Relaxed structures: I4/m Ga2Te5(101) on F-43m CdTe(100)

3 cells of Ga2Te5(101) on 6 of CdTe(100), with [1-1-1] along [001]; the film is strained by +4.3% and −3.4% in the plane and −0.1% along its normal. The learned potential PET-MAD placed the film on the substrate, for up to three pairs of terminations. DFT then relaxed up to 6 Å on each side of the interface, with the rest of the substrate held and the rest of the film rigid, and the same atoms of each slab alone.

The interface (42 Cd, 30 Ga and 117 Te atoms), relaxed in r2SCAN+rVV10:
189
Lattice="4.6152 4.6152 0 -13.8457 13.8457 0 0 0 60.48" pbc="T T F"
Te -0.323 2.311 6.992
Cd 2.305 2.304 6.956
Te -4.938 6.926 6.992
Cd -2.311 6.919 6.956
Te 0.319 6.923 6.987
Te -9.553 11.541 6.992
Cd -6.926 11.534 6.956
Te -4.296 11.539 6.987
Te -8.912 16.154 6.987
Cd 0 0.001 8.668
Cd -4.615 4.616 8.668
Cd 0 4.618 8.671
Cd -9.23 9.232 8.668
Cd -4.615 9.233 8.671
Cd -9.23 13.849 8.671
Te -2.309 4.63 10.318
Te 2.308 4.602 10.318
Te -6.925 9.245 10.318
Te -2.307 9.217 10.318
Te -6.922 13.833 10.318
Te -11.54 13.861 10.318
Cd -2.308 2.308 11.943
Cd 2.308 2.308 11.943
Cd -6.923 6.923 11.943
Cd -2.308 6.923 11.943
Cd -11.538 11.538 11.943
Cd -6.923 11.538 11.943
Te 0 2.308 13.575
Te -4.615 6.923 13.575
Te 0 6.923 13.575
Te -9.23 11.538 13.575
Te -4.615 11.538 13.575
Te -9.23 16.153 13.575
Cd 0 0 15.207
Cd -4.615 4.615 15.207
Cd 0 4.615 15.207
Cd -9.23 9.23 15.207
Cd -4.615 9.23 15.207
Cd -9.23 13.846 15.207
Te -2.308 4.615 16.838
Te 2.308 4.615 16.838
Te -6.923 9.23 16.838
Te -2.308 9.23 16.838
Te -11.538 13.846 16.838
Te -6.923 13.846 16.838
Cd -2.308 2.308 18.47
Cd 2.308 2.308 18.47
Cd -6.923 6.923 18.47
Cd -2.308 6.923 18.47
Cd -11.538 11.538 18.47
Cd -6.923 11.538 18.47
Te 0 2.308 20.102
Te -4.615 6.923 20.102
Te 0 6.923 20.102
Te -9.23 11.538 20.102
Te -4.615 11.538 20.102
Te -9.23 16.153 20.102
Cd 0 0 21.733
Cd -4.615 4.615 21.733
Cd 0 4.615 21.733
Cd -9.23 9.23 21.733
Cd -4.615 9.23 21.733
Cd -9.23 13.846 21.733
Te -6.936 13.597 23.28
Te -11.539 13.783 23.294
Te 2.285 4.733 23.368
Te -2.275 4.811 23.418
Te -6.931 9.163 23.384
Te -2.298 9.223 23.413
Cd -6.912 15.952 24.757
Cd -11.264 16.117 24.781
Cd -2.249 2.453 24.958
Cd -6.905 6.906 25.068
Cd -7.162 11.434 25.103
Cd -2.044 7.1 25.261
Te 0.206 2.948 26.289
Te -9.102 16.334 26.41
Te -4.512 6.653 26.549
Te -9.457 11.02 26.564
Te -4.839 11.196 26.798
Te 0.387 7.207 27.014
Cd -9.722 13.691 27.188
Cd -5.264 8.701 28.254
Cd 0.322 4.898 28.658
Te -0.044 2.005 28.92
Te -1.886 10.07 28.868
Ga -5.351 12.42 29.084
Ga -11.419 14.592 29.061
Ga 0.341 8.82 29.265
Te -7.699 13.528 29.293
Te -2.229 5.881 29.704
Te -7.864 9.331 29.677
Te -9.785 16.834 29.832
Te -3.655 8.731 30.689
Te 2.268 5.008 30.859
Te -9.592 11.725 30.864
Te -5.195 11.006 31.455
Te 0.565 7.661 31.659
Te -11.347 13.807 31.727
Ga -7.715 7.973 31.961
Ga -2.02 4.691 32.051
Ga -9.372 15.515 32.07
Te 0.452 3.479 32.478
Te -5.542 6.673 32.519
Te -6.968 14.48 32.474
Te -1.94 6.238 34.23
Te -8.093 9.315 34.23
Te -9.632 17.007 34.23
Ga 0.45 5.117 34.637
Ga -5.704 8.194 34.637
Ga -7.243 15.886 34.637
Te -2.12 2.141 34.97
Te -3.658 9.833 34.97
Te -9.812 12.91 34.97
Te -3.772 4.505 35.934
Te -5.31 12.197 35.934
Te -11.464 15.274 35.934
Te 0.722 3.788 36.907
Te -5.432 6.865 36.907
Te -6.97 14.557 36.907
Ga 2.77 5.424 37.24
Ga -3.384 8.501 37.24
Ga -9.537 11.577 37.24
Te -0.989 7.385 37.643
Te -7.143 10.462 37.643
Te -13.297 13.539 37.643
Te -2.001 2.273 39.437
Te -3.54 9.965 39.437
Te -9.693 13.042 39.437
Ga 0.388 1.153 39.844
Ga -1.151 8.845 39.844
Ga -7.304 11.921 39.844
Te 2.434 2.792 40.177
Te -3.72 5.869 40.177
Te -5.258 13.561 40.177
Te 0.782 5.155 41.141
Te -5.372 8.232 41.141
Te -6.91 15.924 41.141
Te -0.878 7.516 42.114
Te -7.032 10.593 42.114
Te -13.185 13.669 42.114
Ga -3.445 4.536 42.447
Ga -4.984 12.228 42.447
Ga -11.138 15.305 42.447
Te -1.051 3.42 42.849
Te -2.589 11.112 42.849
Te -8.743 14.189 42.849
Te 2.552 2.924 44.643
Te -3.602 6.001 44.643
Te -5.14 13.693 44.643
Ga -1.212 4.88 45.05
Ga -7.366 7.957 45.05
Ga -8.904 15.649 45.05
Te 0.834 6.519 45.383
Te -5.32 9.596 45.383
Te -11.473 12.673 45.383
Te 0.72 1.191 46.348
Te -0.818 8.883 46.348
Te -6.972 11.96 46.348
Te -0.94 3.551 47.321
Te -2.478 11.243 47.321
Te -8.632 14.32 47.321
Ga 1.108 5.186 47.654
Ga -5.046 8.263 47.654
Ga -11.199 11.34 47.654
Te 3.502 4.071 48.056
Te -2.651 7.147 48.056
Te -8.805 10.224 48.056
Te 1.057 6.567 49.919
Te -5.097 9.643 49.919
Te -11.25 12.72 49.919
Ga 3.413 5.47 50.309
Ga -2.741 8.547 50.309
Ga -8.895 11.624 50.309
Te 0.834 2.524 50.514
Te -5.319 5.601 50.514
Te -6.858 13.293 50.514
Te -0.917 4.704 51.807
Te -7.071 7.781 51.807
Te -8.609 15.473 51.807
Ga 0.034 8.229 52.035
Ga -6.12 11.306 52.035
Ga -12.273 14.383 52.035
Te 3.824 4.144 52.582
Te -2.33 7.22 52.582
Te -8.483 10.297 52.582
Te -2.576 3.22 53.539
Te -4.115 10.912 53.539
Te -10.268 13.989 53.539

The strained slab of I4/m Ga2Te5(101) alone (30 Ga and 75 Te atoms), relaxed in r2SCAN+rVV10:
105
Lattice="4.6152 4.6152 0 -13.8457 13.8457 0 0 0 38.4" pbc="T T F"
Te -0.501 2.474 6.823
Te -2.041 10.166 6.823
Te -8.194 13.243 6.823
Te -2.278 6.175 7.782
Te -8.431 9.252 7.782
Te -9.969 16.943 7.782
Ga 1.525 2.067 8.286
Ga -4.629 5.144 8.284
Ga -6.167 12.836 8.284
Te 2.468 5.603 8.564
Te -3.688 8.68 8.563
Te -9.841 11.757 8.564
Te 0.703 7.792 9.837
Te -5.451 10.869 9.837
Te -11.604 13.945 9.839
Ga -1.855 4.825 10.04
Ga -3.393 12.518 10.04
Ga -9.547 15.594 10.04
Te 0.492 3.715 10.447
Te -5.662 6.792 10.447
Te -7.2 14.484 10.448
Te -1.966 6.236 12.29
Te -8.119 9.313 12.29
Te -9.658 17.005 12.29
Ga 0.424 5.115 12.697
Ga -5.73 8.192 12.697
Ga -7.268 15.884 12.697
Te 2.47 6.755 13.03
Te -3.684 9.832 13.03
Te -9.837 12.908 13.03
Te -3.797 4.503 13.995
Te -5.336 12.195 13.995
Te -11.489 15.272 13.995
Te 0.696 3.787 14.968
Te -5.457 6.864 14.968
Te -6.996 14.555 14.968
Ga 2.744 5.422 15.301
Ga -3.41 8.499 15.301
Ga -9.563 11.575 15.301
Te -1.015 7.383 15.703
Te -7.169 10.46 15.703
Te -13.322 13.537 15.703
Te -2.027 2.271 17.497
Te -3.566 9.963 17.497
Te -9.719 13.04 17.497
Ga 0.362 1.151 17.904
Ga -1.176 8.843 17.904
Ga -7.33 11.92 17.904
Te 2.408 2.79 18.237
Te -3.745 5.867 18.237
Te -5.284 13.559 18.237
Te 0.756 5.154 19.201
Te -5.398 8.23 19.201
Te -6.936 15.922 19.201
Te -0.904 7.514 20.175
Te -7.057 10.591 20.175
Te -13.211 13.668 20.175
Ga -3.471 4.534 20.508
Ga -5.01 12.226 20.508
Ga -11.163 15.303 20.508
Te -1.077 3.418 20.91
Te -2.615 11.11 20.91
Te -8.769 14.187 20.91
Te 2.526 2.922 22.704
Te -3.627 5.999 22.704
Te -5.166 13.691 22.704
Ga -1.238 4.878 23.111
Ga -7.392 7.955 23.111
Ga -8.93 15.647 23.111
Te 0.808 6.517 23.444
Te -5.346 9.594 23.444
Te -11.499 12.671 23.444
Te 0.694 1.189 24.408
Te -0.844 8.881 24.408
Te -6.998 11.958 24.408
Te -0.966 3.549 25.382
Te -2.504 11.241 25.382
Te -8.658 14.318 25.382
Ga 1.082 5.184 25.715
Ga -5.071 8.261 25.715
Ga -11.225 11.338 25.715
Te 3.477 4.069 26.117
Te -2.677 7.146 26.117
Te -8.83 10.222 26.117
Te 1.031 6.565 27.979
Te -5.123 9.642 27.979
Te -11.276 12.718 27.979
Ga 3.387 5.468 28.37
Ga -2.767 8.545 28.37
Ga -8.92 11.622 28.37
Te 0.808 2.522 28.575
Te -5.345 5.599 28.575
Te -6.883 13.291 28.575
Te -0.943 4.702 29.867
Te -7.097 7.779 29.867
Te -8.635 15.471 29.867
Ga 0.008 8.227 30.095
Ga -6.146 11.304 30.095
Ga -12.299 14.381 30.095
Te 3.798 4.142 30.643
Te -2.355 7.218 30.643
Te -8.509 10.295 30.643
Te -2.602 3.218 31.6
Te -4.14 10.91 31.6
Te -10.294 13.987 31.6

The interface (42 Cd, 30 Ga and 117 Te atoms), relaxed in r2SCAN+rVV10:
189
Lattice="4.6152 4.6152 0 -13.8457 13.8457 0 0 0 64" pbc="T T F"
Te -0.024 2.299 7.547
Te -4.64 6.915 7.547
Te -9.255 11.53 7.547
Cd 0.002 0.595 9.618
Cd 0.013 4.02 9.608
Cd -4.614 5.21 9.618
Cd -4.602 8.635 9.608
Cd -9.229 9.825 9.618
Cd -9.217 13.25 9.608
Te -2.304 4.622 11.132
Te 2.309 4.622 11.143
Te -6.919 9.237 11.132
Te -2.306 9.238 11.143
Te -11.534 13.852 11.132
Te -6.921 13.853 11.143
Cd -2.283 6.926 12.787
Cd 2.286 6.935 12.789
Cd -6.898 11.541 12.787
Cd -2.329 11.551 12.789
Cd -11.514 16.157 12.787
Cd -6.944 16.166 12.789
Te 0 2.308 14.409
Te -4.615 6.923 14.409
Te 0 6.923 14.409
Te -9.23 11.538 14.409
Te -4.615 11.538 14.409
Te -9.23 16.153 14.409
Cd 0 0 16.041
Cd -4.615 4.615 16.041
Cd 0 4.615 16.041
Cd -9.23 9.23 16.041
Cd -4.615 9.23 16.041
Cd -9.23 13.846 16.041
Te -2.308 4.615 17.673
Te 2.308 4.615 17.673
Te -6.923 9.23 17.673
Te -2.308 9.23 17.673
Te -11.538 13.846 17.673
Te -6.923 13.846 17.673
Cd -2.308 2.308 19.305
Cd 2.308 2.308 19.305
Cd -6.923 6.923 19.305
Cd -2.308 6.923 19.305
Cd -11.538 11.538 19.305
Cd -6.923 11.538 19.305
Te 0 2.308 20.936
Te -4.615 6.923 20.936
Te 0 6.923 20.936
Te -9.23 11.538 20.936
Te -4.615 11.538 20.936
Te -9.23 16.153 20.936
Cd 0 0 22.568
Cd -4.615 4.615 22.568
Cd 0 4.615 22.568
Cd -9.23 9.23 22.568
Cd -4.615 9.23 22.568
Cd -9.23 13.846 22.568
Te -2.308 4.615 24.2
Te 2.308 4.615 24.2
Te -6.923 9.23 24.2
Te -2.308 9.23 24.2
Te -11.538 13.846 24.2
Te -6.923 13.846 24.2
Cd -2.594 6.9 25.684
Cd -6.915 6.938 25.805
Cd 2.181 6.893 25.847
Cd -6.771 11.559 25.848
Cd -11.446 16.13 25.844
Cd -7.047 16.138 25.932
Te -0.319 6.981 27.267
Te -0.031 2.361 27.364
Te -9.138 11.608 27.401
Te -4.636 7.152 27.523
Te -4.44 11.703 27.596
Te -9.324 16.181 27.675
Cd -0.873 4.715 28.742
Cd -0.317 9.38 28.938
Cd -8.099 9.491 28.862
Cd -3.795 9.406 29.209
Cd -9.31 13.783 29.281
Cd 0.073 0.384 29.352
Te -2.825 3.292 30.079
Te -11.677 12.814 30.443
Te -6.089 9.319 30.748
Te -1.847 9.83 31.329
Te -0.433 1.759 31.888
Te -8.39 12.846 31.948
Ga -4.117 4.226 32.167
Ga -6.278 11.441 32.325
Ga -12.007 14.472 32.423
Te -4.279 13.167 32.655
Te -10.063 16.283 32.676
Te -2.375 6.062 32.875
Te 2.248 4.827 33.535
Te -10.299 11.012 33.714
Te -4.298 8.054 33.972
Te 0.615 7.343 34.352
Te -6.015 10.413 34.801
Te -11.816 13.348 34.793
Ga -2.045 4.393 34.903
Ga -3.893 11.985 34.96
Ga -9.811 15.041 34.984
Te 0.283 3.232 35.333
Te -5.988 6.259 35.305
Te -7.433 13.928 35.394
Te -2.302 5.773 37.156
Te -8.455 8.85 37.156
Te -9.994 16.542 37.156
Ga 0.088 4.652 37.563
Ga -6.066 7.729 37.563
Ga -7.604 15.421 37.563
Te 2.134 6.292 37.896
Te -4.02 9.369 37.896
Te -10.173 12.445 37.896
Te 0.482 8.655 38.86
Te -5.672 11.732 38.86
Te -11.826 14.809 38.86
Te 0.36 3.324 39.833
Te -5.793 6.401 39.833
Te -7.332 14.093 39.833
Ga 2.408 4.959 40.166
Ga -3.746 8.036 40.166
Ga -9.899 11.113 40.166
Te -1.351 6.92 40.569
Te -7.505 9.997 40.569
Te -9.043 17.689 40.569
Te 2.252 6.424 42.363
Te -3.902 9.501 42.363
Te -10.055 12.577 42.363
Ga 0.026 0.688 42.77
Ga -1.512 8.38 42.77
Ga -7.666 11.457 42.77
Te 2.072 2.327 43.103
Te -4.082 5.404 43.103
Te -5.62 13.096 43.103
Te 0.42 4.691 44.067
Te -5.734 7.767 44.067
Te -7.272 15.46 44.067
Te -1.24 7.051 45.04
Te -7.393 10.128 45.04
Te -8.932 17.82 45.04
Ga -3.807 4.071 45.373
Ga -5.346 11.763 45.373
Ga -11.499 14.84 45.373
Te -1.413 2.955 45.776
Te -2.951 10.647 45.776
Te -9.105 13.724 45.776
Te 2.19 2.459 47.569
Te -3.963 5.536 47.569
Te -5.502 13.228 47.569
Ga -1.574 4.415 47.977
Ga -3.113 12.107 47.977
Ga -9.266 15.184 47.977
Te 0.472 6.054 48.309
Te -5.682 9.131 48.309
Te -11.835 12.208 48.309
Te 0.358 0.726 49.274
Te -1.18 8.418 49.274
Te -7.334 11.495 49.274
Te -1.302 3.086 50.247
Te -2.84 10.778 50.247
Te -8.994 13.855 50.247
Ga 0.746 4.722 50.58
Ga -5.407 7.798 50.58
Ga -6.946 15.49 50.58
Te 3.141 3.606 50.982
Te -3.013 6.683 50.982
Te -9.167 9.759 50.982
Te 0.695 6.102 52.845
Te -5.459 9.179 52.845
Te -11.612 12.255 52.845
Ga 3.051 5.005 53.235
Ga -3.103 8.082 53.235
Ga -9.256 11.159 53.235
Te 0.472 2.059 53.44
Te -1.066 9.751 53.44
Te -7.22 12.828 53.44
Te -1.279 4.239 54.733
Te -2.817 11.931 54.733
Te -8.971 15.008 54.733
Ga -0.328 7.764 54.961
Ga -6.482 10.841 54.961
Ga -12.635 13.918 54.961
Te 3.462 3.679 55.508
Te -2.692 6.755 55.508
Te -8.845 9.832 55.508
Te 1.677 7.371 56.465
Te -4.477 10.447 56.465
Te -10.63 13.524 56.465
